Relaxed point defects in In2AlN3 (I-4m2)

Each is one defect in a periodic cell, named by the atoms that it adds and removes. Nearby atoms may have rearranged, and its site needn't be the most stable one. Unless it was free, the lattice is the bulk crystal's, which may come from another functional.

One N vacancy (Al9In18N26, charge +3), relaxed in r2SCAN+rVV10:
53
Lattice="10.0855 0 0 0 10.0855 0 5.0427 5.0427 7.2104" pbc="T T T"
Al 3.329 3.378 0.012
Al 6.75 3.375 0.007
Al 3.328 10.078 0.009
Al 6.751 10.08 0.005
N 1.667 3.366 0.942
N 5.037 3.389 0.923
N 8.408 3.366 0.943
N 5.037 10.013 0.928
N 1.666 10.053 0.94
N 8.409 10.051 0.942
N 1.592 6.717 0.992
N 8.483 6.717 0.996
In 5.041 1.667 2.247
In 1.661 1.668 2.253
In 8.426 1.667 2.252
In 1.644 5.015 2.297
In 8.463 5.014 2.297
In 1.644 8.414 2.304
In 8.466 8.414 2.304
In 5.053 4.834 2.445
In 5.053 8.586 2.455
N 3.342 5.088 3.594
N 6.765 5.095 3.597
N 3.338 8.369 3.604
N 6.769 8.357 3.606
N 3.359 11.765 3.565
N 6.724 11.763 3.563
N 10.083 11.761 3.591
N 10.093 5.039 3.654
N 10.095 8.408 3.663
In 6.712 10.084 4.878
In 10.094 10.112 4.92
In 13.471 10.085 4.88
In 10.093 13.414 4.911
In 6.715 13.452 4.869
In 13.47 13.453 4.87
In 6.75 6.717 4.984
In 10.102 6.716 4.959
In 13.453 6.72 4.976
N 5.053 10.099 6.232
N 5.054 13.454 6.222
N 5.057 6.733 6.272
N 8.432 6.73 6.309
N 11.774 6.73 6.302
N 8.413 10.124 6.282
N 11.777 10.123 6.278
N 8.414 13.428 6.27
N 11.776 13.428 6.265
Al 7.997 11.78 6.991
Al 12.166 11.779 6.993
Al 5.038 5.044 7.202
Al 15.124 8.416 7.207
Al 5.038 11.78 7.181

One N vacancy (Al9In18N26, charge +1), loosely relaxed in r2SCAN+rVV10:
53
Lattice="10.0855 0 0 0 10.0855 0 5.0427 5.0427 7.2104" pbc="T T T"
Al 3.368 0.018 0
Al 3.351 6.728 0.009
Al 6.713 6.73 0.005
N 5.041 3.351 0.947
N 8.409 3.365 0.946
N 1.667 6.719 0.948
N 5.03 6.707 0.94
N 8.398 6.72 0.943
N 5.04 10.072 0.945
N 8.412 10.092 0.948
N 1.674 3.371 0.952
N 1.669 10.086 0.955
In 1.651 1.688 2.285
In 5.043 1.667 2.277
In 8.424 1.686 2.274
In 5.046 5.035 2.287
In 8.399 5.05 2.285
In 1.701 5.052 2.293
In 1.695 8.398 2.287
In 5.045 8.386 2.281
In 8.402 8.401 2.279
N 3.368 5.044 3.609
N 6.725 5.044 3.601
N 10.088 5.016 3.609
N 3.366 8.404 3.602
N 6.725 8.398 3.595
N 10.086 8.441 3.608
N 3.328 11.771 3.595
N 6.752 11.768 3.596
In 6.73 6.72 4.917
In 10.099 6.725 4.927
In 13.465 6.723 4.921
In 6.717 10.065 4.91
In 10.082 10.117 4.918
In 13.458 10.073 4.916
In 10.085 13.436 4.935
In 6.717 13.456 4.919
In 13.455 13.454 4.925
N 8.399 10.096 6.249
N 11.77 10.101 6.247
N 5.058 6.742 6.262
N 8.416 6.729 6.255
N 11.78 6.732 6.257
N 5.05 10.105 6.253
N 8.405 13.446 6.257
N 11.764 13.445 6.258
N 5.048 13.459 6.262
Al 5.04 5.06 7.199
Al 11.762 5.054 7.207
Al 5.042 8.421 7.193
Al 8.42 8.392 7.206
Al 11.751 8.401 7.205
Al 15.121 11.778 7.207

One N vacancy (Al9In18N26, charge -1), relaxed in r2SCAN+rVV10:
53
Lattice="10.0855 0 0 0 10.0855 0 5.0427 5.0427 7.2104" pbc="T T T"
Al 6.715 3.369 0.003
Al 3.336 6.738 0.018
Al 6.738 6.736 0.027
N 1.677 3.383 0.927
N 8.393 3.372 0.917
N 8.391 10.05 0.874
N 1.68 10.051 0.891
N 5.031 10.089 0.946
N 5.031 3.351 0.952
N 1.653 6.713 0.986
N 5.03 6.708 0.954
N 8.427 6.711 0.988
In 8.64 1.645 2.218
In 11.517 1.656 2.228
In 5.033 1.674 2.296
In 1.666 5.016 2.317
In 5.044 5.031 2.293
In 8.43 5.006 2.305
In 1.664 8.432 2.296
In 5.046 8.403 2.274
In 8.438 8.441 2.285
N 3.23 11.764 3.524
N 6.833 11.769 3.52
N 3.361 5.038 3.615
N 6.727 5.041 3.604
N 3.362 8.406 3.599
N 6.732 8.408 3.587
N 10.085 4.941 3.687
N 10.09 8.545 3.679
In 6.736 6.726 4.912
In 10.093 6.741 4.906
In 13.449 6.723 4.925
In 6.751 10.1 4.888
In 13.424 10.1 4.903
In 6.766 13.424 4.904
In 13.412 13.418 4.918
In 10.104 10.343 4.973
In 10.116 13.22 4.99
N 5.057 6.743 6.248
N 5.054 10.117 6.218
N 5.055 13.429 6.214
N 8.417 6.742 6.251
N 11.765 6.742 6.256
N 8.382 10.095 6.279
N 11.803 10.092 6.304
N 8.394 13.465 6.297
N 11.803 13.467 6.329
Al 5.036 5.033 7.175
Al 8.401 5.056 7.2
Al 11.759 5.056 7.206
Al 5.034 8.434 7.187
Al 8.404 8.41 7.207
Al 5.04 11.773 7.207

One N vacancy (Al9In18N26, charge +2, atomic moments summing to 0.6 μB), relaxed in r2SCAN+rVV10:
53
Lattice="10.0855 0 0 0 10.0855 0 5.0427 5.0427 7.2104" pbc="T T T"
Al 3.339 3.382 0.023
Al 6.739 3.381 0.021
Al 3.339 10.078 0.02
Al 6.741 10.079 0.018
N 5.037 3.415 0.95
N 8.41 3.365 0.95
N 5.038 10.008 0.947
N 1.667 10.052 0.947
N 8.411 10.052 0.945
N 1.667 3.365 0.951
N 1.595 6.714 0.994
N 8.482 6.715 0.997
In 1.668 1.667 2.261
In 5.042 1.672 2.255
In 8.422 1.666 2.259
In 1.655 5.016 2.31
In 8.45 5.016 2.308
In 5.052 5.072 2.313
In 1.659 8.411 2.314
In 5.054 8.358 2.305
In 8.452 8.41 2.313
N 3.361 5.083 3.592
N 6.745 5.086 3.594
N 3.366 8.372 3.593
N 6.745 8.363 3.593
N 3.358 11.765 3.574
N 6.727 11.764 3.57
N 10.085 11.76 3.596
N 10.092 5.037 3.66
N 10.095 8.406 3.664
In 6.698 10.072 4.864
In 10.094 10.109 4.931
In 13.482 10.074 4.87
In 10.093 13.413 4.924
In 6.703 13.458 4.86
In 13.48 13.46 4.864
In 6.752 6.721 4.968
In 10.102 6.717 4.967
In 13.453 6.724 4.966
N 5.053 10.098 6.238
N 5.054 13.452 6.229
N 5.059 6.733 6.274
N 8.428 6.732 6.313
N 11.776 6.733 6.309
N 8.399 10.117 6.273
N 11.787 10.119 6.273
N 8.405 13.429 6.27
N 11.784 13.43 6.266
Al 8.048 11.774 7.034
Al 12.1 11.776 7.053
Al 5.041 5.042 7.204
Al 15.126 8.417 7.209
Al 5.038 11.778 7.184

One Al vacancy (Al8In18N27, charge -3), loosely relaxed in r2SCAN+rVV10:
53
Lattice="10.0855 0 0 0 10.0855 0 5.0427 5.0427 7.2104" pbc="T T T"
Al 3.407 0.005 0.007
Al 3.359 6.727 -0.001
Al 6.707 6.728 0.001
Al 6.657 10.091 0.01
N 8.378 3.39 0.95
N 1.687 3.394 0.952
N 5.031 3.37 0.967
N 1.69 6.668 0.959
N 5.031 6.704 0.97
N 8.376 6.671 0.955
N 1.909 10.061 1.005
N 5.029 10.079 0.962
N 8.146 10.059 1.014
In 1.674 1.626 2.19
In 8.409 1.624 2.189
In 1.679 8.429 2.209
In 8.405 8.428 2.209
In 5.037 1.666 2.318
In 1.719 5.029 2.327
In 5.045 5.038 2.341
In 8.381 5.029 2.321
In 5.039 8.412 2.319
N 10.079 11.756 3.542
N 10.087 5.038 3.604
N 3.326 8.378 3.61
N 6.75 8.375 3.606
N 10.08 8.399 3.557
N 3.322 11.807 3.604
N 6.752 11.799 3.598
N 3.368 5.049 3.664
N 6.726 5.047 3.654
In 10.093 6.743 4.889
In 6.713 10.088 4.89
In 10.088 10.08 4.868
In 13.459 10.092 4.89
In 10.095 13.403 4.88
In 6.692 6.718 5.004
In 13.496 6.721 5.014
In 6.695 13.445 4.999
In 13.498 13.454 5.017
N 5.058 6.985 6.193
N 5.046 10.101 6.246
N 8.421 10.098 6.238
N 11.755 10.098 6.241
N 5.062 13.217 6.201
N 8.456 13.439 6.249
N 11.734 6.75 6.259
N 8.451 6.752 6.255
N 11.729 13.441 6.255
Al 8.4 8.422 7.208
Al 11.75 8.421 7.21
Al 5.035 8.472 7.198
Al 5.037 11.722 7.202

One Al vacancy (Al8In18N27, charge -2, atomic moments summing to 0.7 μB), loosely relaxed in r2SCAN+rVV10:
53
Lattice="10.0855 0 0 0 10.0855 0 5.0427 5.0427 7.2104" pbc="T T T"
Al 3.412 0.009 -0.001
Al 6.71 3.375 -0.001
Al 10.08 3.443 0.017
Al 3.357 6.728 0
Al 6.707 6.725 0.001
Al 10.076 6.671 -0.001
N 1.686 3.386 0.953
N 5.034 3.362 0.961
N 8.383 3.379 0.954
N 1.685 6.671 0.957
N 5.031 6.704 0.965
N 8.377 6.669 0.958
N 1.91 10.075 1.007
N 5.038 10.081 0.966
N 8.131 10.067 1.046
In 1.681 1.635 2.213
In 8.41 1.651 2.232
In 1.673 8.428 2.206
In 8.415 8.402 2.226
In 5.035 1.67 2.316
In 1.715 5.029 2.322
In 5.046 5.033 2.325
In 8.383 5.025 2.324
In 5.03 8.407 2.306
N 6.72 5.042 3.649
N 10.088 5.036 3.606
N 3.328 8.384 3.604
N 6.739 8.387 3.605
N 10.084 8.404 3.561
N 3.33 11.799 3.604
N 6.744 11.8 3.603
N 10.086 11.754 3.557
N 3.371 5.04 3.651
In 10.097 6.741 4.887
In 6.719 10.098 4.899
In 10.091 10.079 4.883
In 13.455 10.095 4.892
In 10.093 13.408 4.888
In 6.726 6.711 4.978
In 13.465 6.716 4.971
In 6.695 13.45 5.003
In 13.489 13.445 4.997
N 5.054 7.013 6.151
N 5.045 10.09 6.239
N 8.42 10.097 6.243
N 11.762 10.094 6.246
N 5.048 13.213 6.199
N 11.745 6.745 6.256
N 8.452 6.75 6.252
N 8.452 13.444 6.253
N 11.737 13.442 6.257
Al 11.692 5.048 7.197
Al 8.402 8.421 7.209

One In vacancy (Al9In17N27, charge -3), loosely relaxed in r2SCAN+rVV10:
53
Lattice="10.0855 0 0 0 10.0855 0 5.0427 5.0427 7.2104" pbc="T T T"
N 1.663 3.333 0.939
N 8.403 3.333 0.94
N 1.659 6.745 0.948
N 8.404 6.745 0.949
N 1.683 10.077 0.902
N 5.038 10.073 0.941
N 8.387 10.078 0.905
N 5.035 3.314 0.977
N 5.034 6.744 0.984
In 5.052 1.649 2.308
In 1.646 1.655 2.296
In 8.451 1.656 2.298
In 1.655 5.038 2.258
In 5.042 5.03 2.254
In 8.424 5.038 2.257
In 1.638 8.424 2.309
In 5.05 8.414 2.309
In 8.454 8.423 2.31
N 3.354 5.043 3.589
N 6.721 5.043 3.593
N 10.079 5.044 3.624
N 3.363 8.421 3.602
N 6.728 8.423 3.609
N 10.089 8.469 3.592
N 10.092 11.73 3.557
N 3.362 11.754 3.596
N 6.731 11.752 3.604
In 6.749 6.735 4.914
In 13.429 6.735 4.909
In 10.089 6.831 4.878
In 10.089 13.329 4.877
In 6.749 13.43 4.912
In 13.429 13.43 4.909
In 6.87 10.085 4.973
In 13.317 10.085 4.964
N 5.046 6.733 6.234
N 5.047 10.099 6.227
N 5.046 13.461 6.231
N 8.42 6.732 6.263
N 11.761 6.732 6.259
N 11.762 13.45 6.255
N 8.421 13.451 6.259
N 8.396 10.094 6.382
N 11.796 10.093 6.368
Al 8.411 5.046 7.19
Al 11.752 5.046 7.185
Al 5.035 5.051 7.191
Al 5.034 8.427 7.19
Al 8.416 8.446 7.194
Al 11.74 8.449 7.187
Al 8.412 11.738 7.199
Al 11.742 11.733 7.192
Al 5.032 11.767 7.195

One In vacancy (Al9In17N27, charge -2, atomic moments summing to 0.7 μB), loosely relaxed in r2SCAN+rVV10:
53
Lattice="10.0855 0 0 0 10.0855 0 5.0427 5.0427 7.2104" pbc="T T T"
Al 3.391 3.358 0.006
Al 3.392 6.745 0.01
Al 6.693 6.727 0.003
N 8.398 3.35 0.924
N 1.675 3.353 0.923
N 1.676 6.722 0.928
N 8.405 6.729 0.933
N 1.686 10.077 0.903
N 5.036 10.074 0.949
N 8.384 10.076 0.903
N 5.037 3.318 0.991
N 5.04 6.747 0.998
In 5.042 1.646 2.32
In 1.634 1.656 2.29
In 8.442 1.66 2.282
In 1.659 5.036 2.275
In 5.045 5.032 2.276
In 8.428 5.037 2.266
In 1.64 8.419 2.299
In 5.051 8.422 2.323
In 8.457 8.419 2.297
N 10.074 11.744 3.546
N 3.354 5.042 3.595
N 6.729 5.042 3.594
N 10.082 5.048 3.621
N 3.354 8.413 3.603
N 6.74 8.413 3.606
N 10.09 8.456 3.578
N 3.344 11.757 3.599
N 6.733 11.76 3.602
In 6.75 6.725 4.915
In 13.43 6.727 4.916
In 10.092 6.824 4.872
In 6.845 10.084 4.933
In 13.315 10.082 4.941
In 10.091 13.343 4.868
In 6.75 13.437 4.914
In 13.43 13.434 4.914
N 5.05 6.732 6.235
N 5.047 10.096 6.211
N 5.049 13.46 6.233
N 8.427 6.73 6.257
N 11.756 6.73 6.257
N 8.428 13.457 6.254
N 11.755 13.452 6.253
N 8.382 10.097 6.4
N 11.789 10.091 6.395
Al 8.414 5.049 7.191
Al 11.747 5.046 7.187
Al 5.036 5.051 7.192
Al 5.036 8.421 7.181
Al 11.731 8.412 7.207
Al 5.037 11.769 7.184

One interstitial N atom (Al9In18N28, charge +1), loosely relaxed in r2SCAN+rVV10:
55
Lattice="10.0855 0 0 0 10.0855 0 5.0427 5.0427 7.2104" pbc="T T T"
Al 0.024 0.043 0.005
Al 3.39 0.048 0.006
Al 0.021 3.371 0.012
Al 3.393 3.373 0.015
Al 6.746 3.371 0.04
Al 0.02 6.703 0.001
Al 6.753 6.536 0.066
Al 6.733 0.337 0.202
N 1.708 6.718 0.919
N 1.703 10.075 0.923
N 8.429 3.345 0.985
N 1.704 3.353 0.954
N 5.064 3.352 0.988
N 5.056 6.674 0.954
N 8.445 6.663 0.952
N 8.455 10.144 0.988
N 5.024 10.158 1.002
In 5.087 8.394 2.249
In 8.414 8.382 2.249
In 1.718 1.661 2.262
In 1.721 5.048 2.26
In 5.085 5.04 2.314
In 8.436 5.029 2.315
In 1.712 8.397 2.266
In 5.067 1.714 2.362
In 8.442 1.707 2.355
N 6.757 5.043 3.645
N 3.377 5.078 3.605
N 10.139 5.072 3.604
N 3.392 8.396 3.578
N 6.749 8.412 3.582
N 10.104 8.394 3.57
N 3.367 11.715 3.611
N 10.136 11.71 3.606
N 6.755 11.789 3.664
In 3.536 3.358 4.778
In 10.005 3.352 4.781
In 6.759 6.749 4.929
In 10.112 6.747 4.923
In 13.489 6.75 4.93
In 10.13 10.031 4.935
In 13.478 10.036 4.938
In 6.763 10.062 4.935
In 6.769 13.464 4.989
N 11.833 12.944 5.953
N 5.077 6.749 6.264
N 8.444 6.754 6.263
N 11.798 6.804 6.258
N 11.803 9.991 6.273
N 5.078 10.082 6.261
N 8.45 10.084 6.262
N 5.038 13.468 6.284
N 8.5 13.472 6.284
N 11.787 13.678 7.025
Al 8.442 11.749 7.209

One interstitial N atom (Al9In18N28, charge +3), loosely relaxed in r2SCAN+rVV10:
55
Lattice="10.0855 0 0 0 10.0855 0 5.0427 5.0427 7.2104" pbc="T T T"
Al 3.412 3.392 0.037
Al 10.025 3.394 0.031
Al 3.412 10.067 0.035
Al 10.027 10.07 0.03
N 5.008 6.718 0.842
N 8.443 6.724 0.832
N 1.672 3.355 0.895
N 1.68 6.714 0.88
N 1.674 10.075 0.891
N 5.081 3.357 0.963
N 8.355 3.358 0.962
N 5.08 10.075 0.966
N 8.359 10.08 0.965
In 1.677 5.046 2.248
In 4.912 5.052 2.158
In 8.533 5.06 2.15
In 1.685 8.388 2.244
In 4.934 8.378 2.162
In 8.524 8.381 2.161
In 1.683 1.671 2.251
In 5.038 1.675 2.282
In 8.423 1.678 2.281
N 6.744 6.589 2.975
N 3.368 5.055 3.575
N 10.065 5.056 3.576
N 6.723 7.801 3.556
N 3.38 8.397 3.57
N 10.072 8.394 3.572
N 3.357 11.769 3.568
N 6.727 11.774 3.611
N 10.095 11.768 3.574
N 6.696 5.462 3.707
In 10.111 6.722 4.9
In 13.428 6.723 4.896
In 10.125 10.084 4.876
In 13.425 10.089 4.873
In 10.123 13.442 4.88
In 13.425 13.44 4.878
In 6.738 10.189 5.02
In 6.739 13.402 5
In 6.726 6.748 5.547
N 11.773 6.736 6.244
N 5.03 10.063 6.21
N 8.439 10.06 6.222
N 11.777 10.082 6.231
N 5.03 13.489 6.209
N 8.441 13.485 6.223
N 11.776 13.473 6.236
N 4.891 6.737 6.38
N 8.559 6.733 6.385
Al 5.064 11.78 7.138
Al 8.393 11.777 7.149
Al 11.764 11.775 7.141
Al 11.763 5.055 7.182
Al 11.762 8.412 7.18

One interstitial N atom (Al9In18N28, charge -1), loosely relaxed in r2SCAN+rVV10:
55
Lattice="10.0855 0 0 0 10.0855 0 5.0427 5.0427 7.2104" pbc="T T T"
Al 6.675 10.078 0.012
N 8.594 10.314 0.508
N 1.689 3.324 0.929
N 5.032 3.343 0.932
N 8.396 3.328 0.886
N 1.708 6.679 0.933
N 5.052 6.704 0.932
N 8.432 6.673 0.905
N 1.723 10.034 0.923
N 4.916 10.069 0.895
N 7.6 9.831 1.584
In 8.407 1.633 2.228
In 8.432 4.968 2.226
In 1.705 1.632 2.255
In 5.063 1.627 2.253
In 1.724 5.001 2.276
In 5.05 5.024 2.275
In 1.722 8.365 2.268
In 5.087 8.427 2.25
In 8.369 8.174 2.429
N 6.759 5.002 3.549
N 3.383 5.032 3.62
N 10.098 5.009 3.563
N 3.378 8.371 3.601
N 10.119 8.37 3.587
N 10.083 11.722 3.552
N 3.367 11.763 3.598
N 6.71 11.765 3.599
N 6.642 8.307 3.698
In 6.735 6.639 4.91
In 10.095 6.677 4.901
In 6.735 10.058 4.878
In 10.1 10.058 4.895
In 13.472 10.063 4.904
In 6.764 13.402 4.869
In 10.106 13.399 4.88
In 13.458 6.695 4.978
In 13.482 13.436 4.953
N 5.112 6.721 6.212
N 8.415 6.708 6.227
N 11.722 6.74 6.241
N 5.071 10.066 6.249
N 8.422 10.07 6.234
N 11.778 10.09 6.24
N 5.129 13.389 6.219
N 8.427 13.423 6.215
N 11.761 13.436 6.228
Al 5.187 5.003 7.104
Al 8.386 5.021 7.159
Al 5.059 8.371 7.171
Al 8.407 8.382 7.18
Al 11.747 8.401 7.18
Al 5.078 11.739 7.183
Al 8.424 11.751 7.182
Al 11.774 11.774 7.188

One interstitial N atom (Al9In18N28, charge -3), loosely relaxed in r2SCAN+rVV10:
55
Lattice="10.0855 0 0 0 10.0855 0 5.0427 5.0427 7.2104" pbc="T T T"
Al 3.349 0.03 0.009
Al 10.067 0.018 -0.001
Al 3.357 3.33 0.006
Al 6.725 3.362 0
Al 10.074 3.368 0
N 8.406 6.722 0.8
N 1.669 3.342 0.929
N 5.043 3.344 0.925
N 1.677 6.715 0.916
N 5.038 6.71 0.919
N 1.661 10.087 0.931
N 5.036 10.082 0.932
N 8.4 3.373 0.963
N 8.389 10.069 0.958
In 1.731 5.021 2.25
In 1.657 1.672 2.291
In 5.062 1.673 2.288
In 8.403 1.677 2.292
In 5.044 5.018 2.253
In 1.696 8.412 2.251
In 5.003 8.404 2.252
In 8.441 5.089 2.367
In 8.384 8.349 2.364
N 10.293 4.838 3.604
N 6.577 4.874 3.605
N 3.383 5.06 3.59
N 8.405 6.722 3.606
N 3.349 8.394 3.595
N 6.521 8.598 3.603
N 10.248 8.551 3.601
N 10.065 11.746 3.618
N 3.358 11.768 3.604
N 6.733 11.774 3.615
In 6.775 6.736 4.844
In 10.038 6.686 4.843
In 13.449 6.722 4.916
In 13.451 10.064 4.921
In 13.452 13.468 4.917
In 6.721 10.118 4.955
In 10.106 10.083 4.955
In 6.712 13.427 4.957
In 10.102 13.398 4.958
N 11.755 6.73 6.248
N 5.057 6.739 6.251
N 5.043 10.093 6.277
N 8.414 10.088 6.288
N 11.78 10.086 6.282
N 5.036 13.467 6.277
N 8.409 13.45 6.292
N 11.781 13.459 6.279
N 8.403 6.719 6.41
Al 11.76 5.055 7.209
Al 8.4 11.769 7.209
Al 11.796 11.772 7.202
Al 15.096 11.779 7.199

One interstitial N atom (Al9In18N28, charge +2, atomic moments summing to 0.7 μB), loosely relaxed in r2SCAN+rVV10:
55
Lattice="10.0855 0 0 0 10.0855 0 5.0427 5.0427 7.2104" pbc="T T T"
Al 0.02 0.042 0.012
Al 3.391 0.046 0.017
Al 0.017 3.372 0.023
Al 3.397 3.375 0.023
Al 6.745 3.372 0.042
Al 0.013 6.704 0.009
Al 3.404 6.708 0.009
Al 6.752 6.395 0.114
Al 6.732 0.404 0.237
N 1.706 6.714 0.923
N 5.094 6.704 0.949
N 1.701 10.066 0.928
N 1.705 3.352 0.954
N 5.069 3.362 1
N 8.421 3.356 0.997
N 8.407 6.692 0.952
N 5.05 10.135 1
N 8.427 10.122 0.986
In 1.721 1.661 2.249
In 8.432 1.703 2.349
In 1.717 5.041 2.256
In 8.429 5.043 2.327
In 5.085 5.053 2.325
In 1.718 8.388 2.266
In 5.101 8.4 2.293
In 8.418 8.39 2.292
In 5.077 1.708 2.356
N 3.366 5.075 3.612
N 10.141 5.071 3.611
N 3.396 8.382 3.578
N 6.758 8.417 3.619
N 10.116 8.38 3.574
N 3.368 11.698 3.601
N 10.138 11.696 3.596
N 6.754 5.051 3.662
N 6.756 11.793 3.675
In 3.645 3.34 4.716
In 9.881 3.336 4.721
In 10.113 6.742 4.938
In 13.489 6.744 4.942
In 10.112 10.016 4.925
In 13.498 10.02 4.93
In 6.761 6.751 4.961
In 6.763 10.074 4.962
In 6.763 13.467 5.003
N 11.84 12.895 5.967
N 11.803 9.971 6.239
N 5.069 6.747 6.28
N 8.453 6.75 6.282
N 11.799 6.825 6.265
N 5.071 10.086 6.277
N 8.459 10.089 6.277
N 5.035 13.466 6.297
N 8.494 13.47 6.299
N 11.783 13.868 6.677

One interstitial N atom (Al9In18N28, charge -2, atomic moments summing to 0.8 μB), loosely relaxed in r2SCAN+rVV10:
55
Lattice="10.0855 0 0 0 10.0855 0 5.0427 5.0427 7.2104" pbc="T T T"
Al 3.346 0.025 0.018
Al 10.068 0.018 -0.001
Al 3.362 3.342 0.017
Al 6.723 3.364 0
Al 10.079 3.375 0.002
N 8.402 6.718 0.802
N 1.672 3.343 0.934
N 5.05 3.355 0.948
N 1.675 6.705 0.917
N 5.039 6.713 0.925
N 1.656 10.074 0.946
N 5.033 10.082 0.938
N 8.401 3.366 0.957
N 8.386 10.07 0.95
In 1.664 1.672 2.287
In 5.058 1.671 2.287
In 8.402 1.674 2.287
In 1.758 5.017 2.257
In 5.083 5.037 2.269
In 8.489 5.077 2.328
In 1.655 8.389 2.256
In 4.976 8.406 2.258
In 8.328 8.357 2.321
N 10.298 4.83 3.604
N 6.654 4.965 3.617
N 3.416 5.057 3.597
N 8.41 6.717 3.604
N 3.31 8.396 3.596
N 10.163 8.469 3.592
N 6.519 8.602 3.604
N 10.07 11.71 3.612
N 3.358 11.769 3.604
N 6.731 11.814 3.614
In 10.05 6.635 4.882
In 13.451 6.724 4.921
In 6.767 6.795 4.887
In 10.088 10.041 4.938
In 6.718 10.146 4.949
In 13.454 10.069 4.922
In 13.452 13.463 4.921
In 10.107 13.368 4.951
In 6.734 13.47 4.952
N 5.054 6.743 6.26
N 11.761 6.728 6.254
N 5.043 10.096 6.271
N 8.41 10.087 6.281
N 11.768 10.079 6.261
N 5.049 13.473 6.262
N 8.418 13.453 6.29
N 11.781 13.457 6.274
N 8.407 6.724 6.405
Al 11.754 5.05 7.208
Al 8.402 11.767 7.208
Al 11.784 11.767 7.191
Al 15.101 11.782 7.19

One interstitial Al atom (Al10In18N27, charge +3), loosely relaxed in r2SCAN+rVV10:
55
Lattice="10.0855 0 0 0 10.0855 0 5.0427 5.0427 7.2104" pbc="T T T"
Al 0.116 0.132 0.001
Al 6.714 3.368 0.022
Al 10.083 3.368 0.02
Al 6.593 6.606 -0.001
N 1.675 3.351 0.946
N 5.033 3.351 0.946
N 1.706 6.727 0.941
N 5.006 6.727 0.938
N 8.395 6.824 0.932
N 8.4 9.984 0.936
N 1.703 10.058 0.937
N 5.01 10.057 0.933
N 8.397 3.356 0.969
In 1.673 1.661 2.248
In 5.055 1.658 2.248
In 8.404 1.695 2.318
In 1.675 5.042 2.253
In 5.053 5.043 2.253
In 8.405 5.021 2.318
In 1.715 8.394 2.287
In 5.026 8.395 2.286
In 8.413 8.398 2.633
N 3.361 5.122 3.546
N 3.36 11.669 3.537
N 6.706 5.061 3.605
N 10.101 5.063 3.604
N 3.367 8.397 3.603
N 10.103 11.75 3.604
N 6.703 11.751 3.605
N 6.644 8.406 3.663
N 10.179 8.407 3.671
In 3.367 3.349 4.573
In 13.454 6.74 4.922
In 13.456 10.049 4.92
In 6.744 13.447 4.891
In 10.07 13.447 4.89
In 6.72 6.713 4.956
In 10.106 6.711 4.96
In 6.723 10.09 4.954
In 10.103 10.093 4.959
N 8.41 13.456 6.239
N 8.413 6.735 6.262
N 5.036 6.762 6.271
N 11.792 6.759 6.275
N 5.037 10.062 6.267
N 8.413 10.093 6.262
N 11.792 10.065 6.27
N 4.943 13.455 6.275
N 11.867 13.458 6.271
Al 8.399 5.054 7.186
Al 11.641 5.169 7.208
Al 8.399 8.412 7.209
Al 5.167 11.645 7.208
Al 8.4 11.77 7.189
Al 13.447 13.448 7.208

One interstitial In atom (Al9In19N27, charge +3), loosely relaxed in r2SCAN+rVV10:
55
Lattice="10.0855 0 0 0 10.0855 0 5.0427 5.0427 7.2104" pbc="T T T"
Al 3.342 6.734 0.013
Al 10.091 6.734 0.011
N 1.673 3.345 0.919
N 5.041 3.29 0.882
N 8.392 3.29 0.88
N 1.673 10.074 0.923
N 5.041 10.119 0.888
N 8.392 10.117 0.888
N 1.673 6.714 0.953
N 5.076 6.709 1.006
N 8.36 6.707 1.008
In 1.682 1.67 2.268
In 5.059 1.666 2.277
In 8.39 1.665 2.274
In 4.831 4.776 2.29
In 8.631 4.778 2.285
In 1.686 5.024 2.263
In 1.686 8.403 2.27
In 4.83 8.645 2.3
In 8.636 8.637 2.292
In 6.724 6.716 2.396
N 3.306 5.035 3.641
N 6.73 5.007 3.589
N 10.147 5.039 3.643
N 6.731 8.432 3.599
N 3.37 11.767 3.574
N 6.723 11.764 3.608
N 10.073 11.767 3.573
N 3.303 8.418 3.652
N 10.152 8.415 3.653
In 10.114 6.719 4.927
In 13.439 6.719 4.923
In 10.089 10.112 4.92
In 13.456 10.114 4.925
In 10.088 13.422 4.915
In 13.457 13.419 4.92
In 6.731 10.126 4.978
In 6.731 13.396 4.976
In 6.737 6.71 5.167
N 11.779 6.728 6.245
N 11.773 10.086 6.238
N 11.773 13.461 6.231
N 5.006 6.73 6.274
N 8.467 6.732 6.283
N 5.036 10.106 6.281
N 8.431 10.106 6.282
N 5.036 13.446 6.276
N 8.43 13.447 6.278
Al 11.753 11.774 7.009
Al 8.397 5.05 7.197
Al 5.039 5.051 7.193
Al 11.76 5.054 7.167
Al 5.041 8.406 7.189
Al 8.395 8.409 7.195
Al 11.761 8.4 7.165

One interstitial In atom (Al9In19N27, charge +1), relaxed in r2SCAN+rVV10:
55
Lattice="10.0855 0 0 0 10.0855 0 5.0427 5.0427 7.2104" pbc="T T T"
Al 3.36 6.726 0.018
Al 10.09 6.727 0.014
N 1.677 3.338 0.92
N 5.04 3.292 0.881
N 8.398 3.292 0.878
N 1.681 6.709 0.945
N 1.677 10.075 0.924
N 5.041 10.132 0.884
N 8.397 10.131 0.881
N 5.072 6.725 0.974
N 8.375 6.725 0.962
In 1.688 1.666 2.278
In 5.073 1.673 2.29
In 8.389 1.671 2.284
In 4.857 4.799 2.294
In 8.587 4.8 2.29
In 1.68 5.019 2.261
In 1.684 8.395 2.265
In 4.855 8.636 2.3
In 8.6 8.631 2.294
In 6.731 6.717 2.414
N 6.708 4.948 3.609
N 3.296 5.031 3.634
N 10.143 5.032 3.631
N 3.299 8.42 3.643
N 10.151 8.422 3.641
N 6.717 8.489 3.601
N 3.375 11.766 3.583
N 6.731 11.76 3.619
N 10.079 11.768 3.579
In 10.094 6.719 4.91
In 13.449 6.718 4.913
In 10.083 10.107 4.921
In 13.466 10.106 4.928
In 10.08 13.428 4.916
In 13.468 13.426 4.923
In 6.731 10.125 4.986
In 6.732 13.39 4.988
In 6.729 6.705 5.122
N 11.771 6.732 6.232
N 11.771 10.086 6.237
N 11.772 13.47 6.227
N 5.011 6.725 6.281
N 8.449 6.725 6.282
N 5.036 10.098 6.298
N 8.432 10.097 6.298
N 5.035 13.439 6.295
N 8.433 13.439 6.297
Al 11.761 11.78 7.015
Al 5.043 5.049 7.194
Al 8.4 5.049 7.196
Al 11.762 5.062 7.166
Al 5.044 8.396 7.193
Al 8.4 8.396 7.195
Al 11.762 8.398 7.166
